Relaxed crystal structures

BiCoO4 (Imma), relaxed in r2SCAN+U:
{"group": "Imma", "cell": {"a": 5.634, "b": 6.702, "c": 8.419}, "sites": [["Bi", "4a", 0, 0, 0], ["Co", "4c", 0.25, 0.25, 0.25], ["O", "8h", 0, 0.0589, 0.2467], ["O", "8i", 0.2538, 0.25, 0.4771]]}

CoVO4 (I4/mmm), relaxed in r2SCAN+U:
{"group": "I4/mmm", "cell": {"a": 3.761, "c": 18.357}, "sites": [["Co", "4c", 0, 0.5, 0], ["V", "4e", 0, 0, 0.1311], ["O", "2a", 0, 0, 0], ["O", "2b", 0, 0, 0.5], ["O", "8g", 0, 0.5, 0.1037], ["O", "4e", 0, 0, 0.2156]]}

Co2V2O7 (C2/m), relaxed in r2SCAN+U:
{"group": "C2/m", "cell": {"a": 9.978, "b": 2.851, "c": 8.954, "beta": 98.05}, "sites": [["Co", "4i", 0.1386, 0.5, 0.0805], ["V", "4i", 0.9202, 0, 0.2511], ["O", "2a", 0, 0, 0], ["O", "4i", 0.7989, 0.5, 0.1384], ["O", "4i", 0.0382, 0.5, 0.2693], ["O", "4i", 0.8588, 0, 0.4021]]}

Co2Cr2O7 (C2/m), relaxed in r2SCAN+U:
{"group": "C2/m", "cell": {"a": 9.961, "b": 2.812, "c": 8.885, "beta": 96.94}, "sites": [["Co", "4i", 0.1361, 0.5, 0.0833], ["Cr", "4i", 0.9119, 0, 0.2518], ["O", "2a", 0, 0, 0], ["O", "4i", 0.7989, 0.5, 0.1401], ["O", "4i", 0.0343, 0.5, 0.268], ["O", "4i", 0.856, 0, 0.4063]]}
